Relaxed structures: F-43m InAs(110) on Pnnm RuSb2(010)

3 cells of InAs(110) on 4 of RuSb2(010), with [001] along [100]; the film is strained by −0.8% and −2.1% in the plane and +1.3% along its normal. The learned potential PET-MAD placed the film on the substrate, for up to three pairs of terminations. DFT then relaxed up to 6 Å on each side of the interface, with the rest of the substrate held and the rest of the film rigid, and the same atoms of each slab alone.

The interface (33 As, 33 In, 28 Ru and 56 Sb atoms), relaxed in r2SCAN+rVV10:
150
Lattice="0 5.9599 0 -12.8049 0 0 0 0 60.48" pbc="T T F"
Sb -11.205 4.1 7.328
Sb -8.004 4.1 7.328
Sb -4.803 4.1 7.328
Sb -1.602 4.1 7.328
Ru -9.602 5.875 8.466
Ru -6.401 5.875 8.466
Ru -3.2 5.875 8.466
Ru 0.001 5.875 8.466
Sb -11.202 1.877 9.242
Sb -8 1.877 9.242
Sb -4.799 1.877 9.242
Sb -1.598 1.877 9.242
Sb -9.605 4.862 10.77
Sb -6.404 4.862 10.77
Sb -3.203 4.862 10.77
Sb -0.002 4.862 10.77
Ru -11.207 2.97 11.684
Ru -8.006 2.97 11.684
Ru -4.805 2.97 11.684
Ru -1.604 2.97 11.684
Sb -9.604 1.085 12.637
Sb -6.403 1.085 12.637
Sb -3.201 1.085 12.637
Sb 0 1.085 12.637
Sb -11.204 4.065 14.089
Sb -8.003 4.065 14.089
Sb -4.802 4.065 14.089
Sb -1.601 4.065 14.089
Ru -9.604 0 15.037
Ru -6.403 0 15.037
Ru -3.201 0 15.037
Ru 0 0 15.037
Sb -11.204 1.895 15.985
Sb -8.003 1.895 15.985
Sb -4.802 1.895 15.985
Sb -1.601 1.895 15.985
Sb -9.604 4.875 17.437
Sb -6.403 4.875 17.437
Sb -3.201 4.875 17.437
Sb 0 4.875 17.437
Ru -11.204 2.98 18.385
Ru -8.003 2.98 18.385
Ru -4.802 2.98 18.385
Ru -1.601 2.98 18.385
Sb -9.604 1.085 19.333
Sb -6.403 1.085 19.333
Sb -3.201 1.085 19.333
Sb 0 1.085 19.333
Sb -11.204 4.065 20.785
Sb -8.003 4.065 20.785
Sb -4.802 4.065 20.785
Sb -1.601 4.065 20.785
Ru -9.604 0 21.733
Ru -6.403 0 21.733
Ru -3.201 0 21.733
Ru 0 0 21.733
Sb -11.204 1.895 22.681
Sb -8.003 1.895 22.681
Sb -4.802 1.895 22.681
Sb -1.601 1.895 22.681
Sb -9.604 4.875 24.133
Sb -6.403 4.875 24.133
Sb -3.201 4.875 24.133
Sb 0 4.875 24.133
Ru -11.193 2.982 25.068
Ru -7.998 2.994 25.093
Ru -4.809 2.993 25.092
Ru -1.611 2.98 25.067
Sb -9.598 1.089 26.031
Sb -3.208 1.089 26.029
Sb -0.001 1.1 25.985
Sb -6.403 1.091 26.055
Sb -11.217 4.07 27.446
Sb -1.591 4.063 27.447
Sb -8.021 4.126 27.497
Sb -4.785 4.125 27.494
Ru -0.006 0.046 28.28
Ru -9.716 0.058 28.416
Ru -3.091 0.053 28.407
Ru -6.4 0.073 28.492
Sb -11.281 1.927 29.345
Sb -8.075 1.917 29.303
Sb -4.726 1.917 29.298
Sb -1.536 1.923 29.357
As -10.461 5.224 30.876
As -2.288 5.22 30.866
As -6.383 5.223 30.961
In -12.771 3.879 31.243
In -8.421 3.674 31.506
In -4.339 3.677 31.496
In -10.646 0.69 33.135
In -2.113 0.686 33.13
In -6.38 0.625 33.228
As -12.783 2.233 33.305
As -8.501 2.119 33.541
As -4.258 2.12 33.532
As -10.687 5.222 35.416
As -2.077 5.223 35.414
In -12.785 3.654 35.52
As -6.379 5.17 35.472
In -8.55 3.724 35.588
In -4.211 3.72 35.584
In -10.651 0.66 37.676
In -6.383 0.66 37.676
In -2.115 0.66 37.676
As -12.785 2.173 37.676
As -8.517 2.173 37.676
As -4.249 2.173 37.676
In -12.785 3.64 39.857
In -8.517 3.64 39.857
In -4.249 3.64 39.857
As -10.651 5.153 39.857
As -6.383 5.153 39.857
As -2.115 5.153 39.857
In -10.651 0.66 42.038
In -6.383 0.66 42.038
In -2.115 0.66 42.038
As -12.785 2.173 42.038
As -8.517 2.173 42.038
As -4.249 2.173 42.038
In -12.785 3.64 44.219
In -8.517 3.64 44.219
In -4.249 3.64 44.219
As -10.651 5.153 44.219
As -6.383 5.153 44.219
As -2.115 5.153 44.219
In -10.651 0.66 46.4
In -6.383 0.66 46.4
In -2.115 0.66 46.4
As -12.785 2.173 46.4
As -8.517 2.173 46.4
As -4.249 2.173 46.4
In -12.783 3.666 48.543
In -8.515 3.666 48.543
In -4.247 3.666 48.543
As -10.649 5.186 48.606
As -6.38 5.186 48.606
As -2.112 5.186 48.606
As -12.778 2.165 50.72
As -8.51 2.165 50.72
As -4.242 2.165 50.72
In -10.644 0.65 50.847
In -6.375 0.65 50.847
In -2.107 0.65 50.847
In -12.786 4.082 52.468
In -8.518 4.082 52.468
In -4.249 4.082 52.468
As -10.65 5.377 53.204
As -6.381 5.377 53.204
As -2.113 5.377 53.204

The strained slab of F-43m InAs(110) alone (33 As and 33 In atoms), relaxed in r2SCAN+rVV10:
66
Lattice="0 5.9599 0 -12.8049 0 0 0 0 35.84" pbc="T T F"
As -10.655 5.343 6.746
As -6.386 5.343 6.746
As -2.118 5.343 6.745
In -12.789 4.056 7.488
In -8.521 4.055 7.488
In -4.252 4.055 7.488
In -10.654 0.616 9.096
In -6.385 0.616 9.095
In -2.117 0.615 9.095
As -12.788 2.138 9.241
As -8.52 2.138 9.241
As -4.251 2.138 9.241
As -10.656 5.16 11.349
As -6.388 5.16 11.349
As -2.12 5.16 11.349
In -12.791 3.638 11.411
In -8.522 3.638 11.411
In -4.254 3.638 11.411
In -10.659 0.634 13.557
In -6.391 0.634 13.557
In -2.122 0.634 13.557
As -12.793 2.147 13.557
As -8.525 2.147 13.557
As -4.256 2.147 13.557
In -12.793 3.614 15.738
In -8.525 3.614 15.738
In -4.256 3.614 15.738
As -10.659 5.127 15.739
As -6.391 5.127 15.739
As -2.122 5.127 15.739
In -10.659 0.634 17.919
In -6.391 0.634 17.919
In -2.122 0.634 17.919
As -12.793 2.147 17.92
As -8.525 2.147 17.92
As -4.256 2.147 17.92
In -12.793 3.614 20.101
In -8.525 3.614 20.101
In -4.256 3.614 20.101
As -10.659 5.127 20.101
As -6.391 5.127 20.101
As -2.122 5.127 20.101
In -10.659 0.634 22.282
In -6.391 0.634 22.282
In -2.122 0.634 22.282
As -12.793 2.147 22.282
As -8.525 2.147 22.282
As -4.256 2.147 22.282
In -12.791 3.64 24.425
In -8.523 3.64 24.425
In -4.254 3.64 24.425
As -10.656 5.16 24.488
As -6.388 5.16 24.488
As -2.12 5.16 24.488
As -12.786 2.139 26.602
As -8.517 2.139 26.602
As -4.249 2.139 26.602
In -10.651 0.625 26.729
In -6.383 0.625 26.729
In -2.115 0.625 26.729
In -12.794 4.056 28.35
In -8.525 4.056 28.35
In -4.257 4.056 28.35
As -10.657 5.351 29.086
As -6.389 5.351 29.086
As -2.12 5.351 29.086
